Relaxed surfaces of Ge2Ti3Os5 (R-3m)

Miller indices refer to the conventional cell with roughly a = 4.3 Å, c = 53.0 Å. A slab's termination, or an adsorbate's site, needn't be the most stable one. Unless it was free, the lattice is the bulk crystal's, which may come from another functional.

A (1 2 -3 20) slab (36 Ge, 90 Os and 54 Ti atoms), relaxed in r2SCAN:
180
Lattice="11.3979 0 0 -3.2565 20.0004 0 0 0 24.6969" pbc="T T F"
Ge 1.739 8.706 7.348
Ge 4.982 2.703 7.385
Ti 0.076 4.543 7.422
Ti 8.221 10.582 7.415
Ti 3.409 12.78 7.445
Ge -1.521 14.618 7.365
Ge 0.121 18.642 7.391
Ti 9.924 0.589 7.467
Ti 6.651 6.709 7.458
Ti 5.018 16.67 7.456
Os 7.306 1.644 7.588
Os 2.572 3.615 7.606
Os 9.089 5.711 7.605
Os 4.068 7.671 7.565
Os -0.638 9.61 7.577
Os 5.851 11.738 7.593
Os 0.81 13.725 7.581
Os 7.576 15.611 7.612
Os 2.429 17.716 7.603
Os -2.232 19.593 7.645
Ge 7.295 18.029 8.408
Ge 0.773 2.016 8.455
Ti 7.307 3.986 8.481
Os 4.96 5.039 8.549
Ti 2.438 6.035 8.535
Ge 8.96 8.083 8.508
Ti 4.054 10.022 8.463
Os 1.704 11.06 8.542
Ti -0.807 12.049 8.525
Ge 5.708 14.117 8.455
Ti 0.751 16.064 8.532
Ti 5.645 0.039 8.557
Os 3.221 0.999 8.642
Os 9.785 2.992 8.583
Os 0.02 6.937 8.575
Os 6.525 9.024 8.591
Os 8.163 12.977 8.558
Os 3.297 15.051 8.578
Os -1.659 17.052 8.617
Os 4.943 19.002 8.557
Os 7.323 6.35 9.847
Ti 0.02 9.333 9.845
Os 4.075 12.373 9.831
Os 5.704 16.375 9.84
Os 10.575 0.347 9.856
Ge 8.128 1.346 9.907
Os 5.702 2.369 9.907
Ti 3.262 3.328 9.865
Os 0.799 4.33 9.865
Ti 9.764 5.362 9.881
Ge 4.879 7.35 9.893
Os 2.45 8.371 9.88
Os 8.947 10.353 9.851
Ti 6.503 11.386 9.872
Ge 1.639 13.368 9.872
Os -0.818 14.358 9.907
Ti 8.175 15.348 9.914
Ge 3.254 17.374 9.895
Os 0.806 18.358 9.934
Ti -1.602 19.332 9.946
Ge 4.058 0.706 11.103
Os 1.61 1.699 11.138
Ti 10.585 2.65 11.075
Os 8.132 3.684 11.087
Ti 5.696 4.72 11.075
Os 3.239 5.681 11.088
Ge 0.804 6.686 11.064
Os 9.758 7.708 11.116
Ti 7.325 8.666 11.073
Os 4.876 9.702 11.073
Ti 2.447 10.727 11.05
Os -0.017 11.684 11.068
Ge 8.942 12.684 11.069
Os 6.502 13.707 11.109
Ti 4.07 14.705 11.056
Os 1.606 15.707 11.081
Ge -0.83 16.689 11.099
Os 8.114 17.685 11.119
Ti 5.692 18.694 11.066
Os 3.236 19.694 11.099
Ti 6.495 2.005 12.335
Ge 8.141 6.023 12.348
Os 5.695 7.044 12.343
Ti 3.243 8.011 12.319
Os 0.818 9.028 12.34
Os 7.33 11.018 12.344
Ge 4.887 12.027 12.33
Os 2.444 13.038 12.292
Ti 0.002 14.029 12.337
Ge 6.513 16.024 12.348
Os 4.075 17.02 12.307
Ge -0.002 0.019 12.367
Os 8.952 1.028 12.353
Os 4.067 3.019 12.357
Ti 1.642 4.036 12.378
Os -0.811 5.003 12.354
Ti -1.61 10.042 12.362
Os -2.446 15.027 12.39
Ti 1.626 18.018 12.36
Os -0.816 19.009 12.405
Os 4.901 0.363 13.629
Ti 2.438 1.319 13.647
Os 0.009 2.345 13.624
Ti 8.958 3.381 13.624
Os 6.525 4.339 13.581
Ge 4.081 5.36 13.633
Os 1.645 6.366 13.609
Ti -0.811 7.326 13.622
Os 8.15 8.363 13.61
Ti 5.697 9.397 13.622
Os 3.275 10.347 13.559
Ge 0.827 11.341 13.594
Os -1.607 12.353 13.598
Ti 7.334 13.354 13.631
Os 4.912 14.362 13.578
Ge 2.459 15.358 13.598
Os 0.022 16.34 13.616
Ti -2.441 17.342 13.641
Os 6.524 18.34 13.587
Ge 4.085 19.363 13.628
Ti 9.779 0.66 14.825
Os 7.336 1.694 14.845
Os 2.435 3.675 14.817
Ge 0.006 4.697 14.804
Os 8.96 5.697 14.85
Ti 6.519 6.684 14.816
Os 4.086 7.716 14.831
Ti 1.623 8.718 14.832
Os -0.817 9.678 14.79
Ge 8.154 10.701 14.79
Os 5.708 11.699 14.841
Ti 3.23 12.715 14.751
Os 0.822 13.69 14.762
Ge -1.626 14.673 14.802
Ti 4.851 16.699 14.783
Os 2.446 17.689 14.79
Ge -0.01 18.679 14.825
Ti 4.865 2.713 14.852
Os 7.322 15.672 14.857
Os -2.447 19.675 14.866
Os 9.758 3.022 16.106
Os 4.864 5.11 16.122
Os -0.076 7.008 16.148
Os 6.498 9.055 16.114
Os 1.664 11.048 16.055
Ti -0.76 12.008 16.14
Os 8.083 13.045 16.14
Os 3.287 14.995 16.08
Os -1.668 16.996 16.119
Os 4.864 19.07 16.138
Ti 5.691 -0.002 16.172
Os 3.181 0.987 16.155
Ti 0.83 2.024 16.234
Ge 7.323 3.964 16.189
Ti 2.447 6.012 16.162
Ti 8.975 8.06 16.216
Ge 4.112 10.03 16.242
Ti 0.877 15.983 16.165
Ge 7.318 17.93 16.241
Ge 5.731 14.018 16.289
Os 10.431 0.309 17.103
Os 5.523 2.437 17.12
Os 0.817 4.375 17.132
Os 7.193 6.336 17.092
Os 2.313 8.431 17.09
Os 8.977 10.403 17.109
Os 3.861 12.454 17.052
Os -0.801 14.331 17.094
Os 5.45 16.436 17.085
Os 0.818 18.322 17.116
Ti 9.631 5.338 17.239
Ti 6.359 11.458 17.23
Ti 8.008 15.377 17.241
Ti 8.062 1.465 17.282
Ge 3.146 3.341 17.349
Ti 4.808 7.504 17.275
Ge -0.097 9.343 17.311
Ge 1.507 13.405 17.306
Ge 3.149 17.429 17.332
Ti -1.781 19.268 17.252

A (10-14) slab (12 Ge, 30 Os and 18 Ti atoms), relaxed in r2SCAN with the first 24 atoms held:
60
Lattice="4.308 0 0 0 18.3408 0 0 0 25.473" pbc="T T F"
Os 0 3.579 10.939
Ge 2.154 8.159 10.941
Os 0 12.738 10.943
Ge 2.154 17.329 10.941
Ti 0 1.016 11.662
Os 2.154 5.599 11.662
Ti 0 10.173 11.666
Os 2.154 14.792 11.656
Ge 2.154 3.053 12.38
Os 0 7.623 12.384
Ti 2.154 12.272 12.366
Os 0 16.825 12.375
Os 2.154 0.504 13.098
Ti 0 5.057 13.107
Os 2.154 9.706 13.089
Ge 0 14.276 13.093
Os 0 2.537 13.817
Ti 2.154 7.156 13.807
Os 0 11.73 13.811
Ti 2.154 16.313 13.811
Ge 0 0 14.532
Os 2.154 4.591 14.53
Ge 0 9.17 14.532
Os 2.154 13.75 14.534
Ge 0 7.11 7.499
Os 2.154 11.651 7.513
Ti 2.154 9.248 8.03
Os 0 4.655 8.228
Ti 2.154 18.222 8.191
Os 0 14.011 8.272
Ti 0 11.33 8.662
Ge 0 2.105 8.76
Os 2.154 6.641 8.804
Os 2.154 15.781 8.834
Ti 2.154 4.006 9.39
Os 0 8.743 9.478
Ge 2.154 13.229 9.496
Os 0 17.898 9.462
Os 2.154 1.515 10.201
Ti 0 6.134 10.212
Os 2.154 10.707 10.219
Ti 0 15.351 10.218
Os 0 6.633 15.236
Ti 2.154 2.009 15.251
Ti 2.154 11.129 15.252
Os 0 15.811 15.293
Ge 0 4.038 15.994
Os 2.154 8.603 16.024
Ti 0 13.298 16.018
Os 2.154 17.734 16.021
Os 0 10.795 16.64
Os 0 1.391 16.69
Ge 2.154 15.141 16.749
Ti 2.154 6.077 16.778
Os 2.154 3.444 17.22
Os 2.154 12.498 17.198
Ti 0 8.139 17.359
Ti 0 17.287 17.36
Os 0 5.706 17.927
Ge 2.154 1.055 18.008

A (01-18) slab (16 Ge, 40 Os and 24 Ti atoms), relaxed in r2SCAN with the first 28 atoms held:
80
Lattice="4.308 0 0 0 20.2638 0 0 0 27.7184" pbc="T T F"
Ti 2.154 2.745 11.886
Os 2.154 7.869 11.918
Ge 2.154 12.922 11.911
Os 2.154 17.972 11.902
Os 0 1.407 12.559
Ge 0 6.468 12.556
Os 0 11.529 12.554
Ge 0 16.6 12.556
Ge 2.154 0.015 13.202
Os 2.154 5.068 13.195
Ti 2.154 10.192 13.227
Os 2.154 15.228 13.211
Ti 0 3.73 13.868
Os 0 8.785 13.862
Ti 0 13.849 13.861
Os 0 18.896 13.85
Os 2.154 2.32 14.501
Ti 2.154 7.375 14.495
Os 2.154 12.473 14.513
Ti 2.154 17.52 14.502
Ti 0 0.913 15.136
Os 0 6.037 15.168
Ge 0 11.09 15.161
Os 0 16.14 15.152
Ge 2.154 4.637 15.807
Os 2.154 9.698 15.804
Ge 2.154 14.769 15.807
Os 2.154 19.839 15.809
Os 0 2.102 7.59
Ti 0 17.382 7.552
Ti 2.154 0.882 8.066
Ti 2.154 11.095 8.116
Os 2.154 5.99 8.25
Os 2.154 16.018 8.236
Ti 0 4.564 8.649
Ge 0 14.601 8.558
Os 0 19.756 8.693
Os 0 9.736 8.812
Ge 2.154 18.466 8.9
Os 2.154 3.214 9.29
Ge 2.154 8.337 9.275
Os 2.154 13.377 9.295
Os 0 6.921 9.934
Ti 0 12.055 9.896
Ge 0 1.828 10.025
Os 0 17.06 9.977
Os 2.154 0.442 10.601
Ti 2.154 5.564 10.578
Os 2.154 10.653 10.613
Ti 2.154 15.72 10.665
Os 0 4.147 11.233
Ti 0 9.21 11.24
Ti 0 19.313 11.244
Os 0 14.315 11.276
Os 0 3.237 16.442
Os 0 13.404 16.444
Ge 0 18.427 16.443
Ti 0 8.366 16.48
Os 2.154 17.051 17.027
Ti 2.154 1.898 17.131
Os 2.154 6.947 17.096
Ti 2.154 11.973 17.076
Os 0 0.479 17.736
Ti 0 5.567 17.768
Os 0 10.612 17.788
Ti 0 15.643 17.893
Os 2.154 4.216 18.441
Os 2.154 14.277 18.396
Ti 2.154 19.34 18.446
Ge 2.154 9.369 18.554
Os 0 7.93 18.913
Os 0 18.066 18.97
Ge 0 2.778 19.077
Ge 0 13.034 19.107
Os 2.154 11.86 19.444
Os 2.154 1.378 19.55
Ge 2.154 16.688 19.517
Ti 2.154 6.572 19.647
Os 0 5.128 20.078
Ti 0 20.237 20.236

A (0 1 -1 11) slab (32 Ge, 80 Os and 48 Ti atoms), relaxed in r2SCAN:
160
Lattice="8.616 0 0 2.154 22.3333 0 0 0 26.4961" pbc="T T F"
Ge 2.153 22.306 7.485
Ti 2.155 6.322 7.745
Ti 6.46 6.328 7.747
Os 6.469 14.228 7.745
Os 2.159 14.266 7.769
Ti 4.3 12.791 8.04
Ti 8.624 12.791 8.04
Os 4.188 20.866 7.976
Os 8.735 20.865 7.977
Os 8.616 4.948 8.278
Os 4.307 4.965 8.257
Ti 6.461 19.29 8.307
Ti 2.154 19.384 8.257
Ge 2.147 3.487 8.358
Ge 6.469 3.488 8.359
Os 2.154 11.325 8.603
Os 6.462 11.338 8.597
Ge 4.315 9.922 8.701
Ge 8.609 9.922 8.703
Os 8.616 2.138 8.94
Os 4.316 17.846 8.855
Os 8.605 17.846 8.855
Os 4.308 2.243 9.037
Ge 6.461 16.455 9.025
Ge 2.153 16.475 9.078
Ti 2.171 0.688 9.252
Ti 6.445 0.688 9.251
Os 2.153 8.628 9.26
Os 6.463 8.616 9.26
Os 4.311 15.022 9.545
Os 8.612 15.021 9.546
Ti 4.306 7.197 9.644
Ti 8.618 7.201 9.638
Os 6.462 21.432 9.706
Os 2.154 21.489 9.912
Ti 2.154 13.584 10.027
Ti 6.462 13.585 10.02
Os 2.152 5.693 10.141
Os 6.464 5.692 10.142
Ge 4.307 20.032 10.302
Ge 8.616 20.032 10.302
Os 4.308 12.125 10.52
Os 8.617 12.125 10.521
Ti 4.308 4.201 10.596
Ti 8.616 4.2 10.594
Os 2.154 18.607 10.746
Os 6.462 18.58 10.753
Os 2.143 2.768 11.026
Os 6.472 2.767 11.026
Ti 2.154 10.667 10.967
Ti 6.462 10.662 10.959
Ti 4.306 17.104 11.205
Ti 8.618 17.105 11.205
Ge 4.308 1.249 11.375
Ge 8.616 1.297 11.393
Os 4.308 9.237 11.377
Os 8.617 9.235 11.376
Os 6.462 15.679 11.642
Ge 2.153 7.743 11.742
Ge 6.463 7.742 11.743
Os 2.154 15.674 11.659
Os 4.314 22.149 11.828
Os 8.61 22.15 11.828
Ge 4.304 14.202 12.076
Ge 8.621 14.202 12.076
Os 4.308 6.288 12.185
Os 8.616 6.288 12.187
Ti 6.462 20.707 12.273
Ti 2.154 20.689 12.358
Os 2.154 12.749 12.584
Os 6.462 12.739 12.58
Ti 2.155 4.853 12.685
Ti 6.461 4.852 12.684
Os 4.318 19.223 12.778
Os 8.606 19.223 12.778
Os 4.308 3.359 13.059
Os 8.616 3.365 13.065
Ti 4.307 11.318 13.061
Ti 8.618 11.319 13.061
Ge 2.154 17.773 13.233
Ge 6.462 17.752 13.263
Ti 2.155 1.874 13.435
Ti 6.46 1.874 13.435
Os 2.154 9.833 13.437
Os 6.462 9.827 13.431
Os 4.298 16.303 13.718
Os 8.626 16.303 13.718
Ti 4.307 8.339 13.811
Ti 8.617 8.34 13.812
Os 4.308 0.443 13.912
Os 8.616 0.453 13.916
Ti 6.462 14.836 14.138
Ti 2.154 14.818 14.223
Os 2.154 6.904 14.311
Os 6.462 6.904 14.309
Ge 4.312 21.324 14.42
Ge 8.611 21.324 14.42
Os 4.302 13.377 14.668
Os 8.622 13.376 14.668
Ge 4.309 5.449 14.754
Ge 8.615 5.451 14.753
Os 6.462 19.851 14.837
Os 2.154 19.846 14.854
Os 2.154 3.955 15.119
Os 6.461 3.957 15.12
Ge 2.154 11.943 15.121
Ge 6.462 11.895 15.104
Ti 4.31 18.421 15.291
Ti 8.614 18.421 15.291
Ti 4.308 2.525 15.529
Ti 8.616 2.531 15.537
Os 4.319 10.424 15.47
Os 8.606 10.425 15.47
Os 2.154 16.946 15.743
Os 6.462 16.918 15.75
Ti 2.154 8.991 15.901
Ti 6.462 8.993 15.902
Os 2.154 1.067 15.976
Os 6.461 1.067 15.975
Ge 4.309 15.494 16.194
Ge 8.616 15.494 16.194
Os 4.31 7.5 16.355
Os 8.614 7.5 16.355
Ti 2.154 21.94 16.476
Ti 6.462 21.941 16.469
Os 6.462 14.037 16.584
Os 2.154 14.093 16.79
Ti 2.156 5.995 16.852
Ti 6.46 5.991 16.858
Os 8.62 20.504 16.95
Os 4.305 20.504 16.951
Os 4.309 4.564 17.236
Os 8.615 4.576 17.236
Ti 4.291 12.504 17.245
Ti 8.633 12.504 17.245
Ge 6.463 19.051 17.418
Os 2.154 10.95 17.459
Ge 2.155 19.071 17.471
Os 6.462 11.055 17.557
Os 4.3 17.68 17.641
Os 8.627 17.679 17.642
Ge 2.147 3.27 17.795
Ge 6.469 3.27 17.793
Os 4.308 1.868 17.893
Os 8.616 1.854 17.899
Ge 4.315 9.706 18.138
Ge 8.609 9.705 18.137
Os 2.155 8.227 18.239
Os 6.461 8.244 18.218
Ti 6.462 16.142 18.239
Ti 2.155 16.236 18.189
Ti 2.162 0.401 18.456
Ti 6.454 0.401 18.457
Os 4.428 14.66 18.52
Os 8.497 14.661 18.519
Ti 8.618 6.865 18.75
Os 6.457 21.26 18.727
Ti 4.307 6.87 18.751
Os 2.147 21.298 18.751
Ge 6.463 13.22 19.011
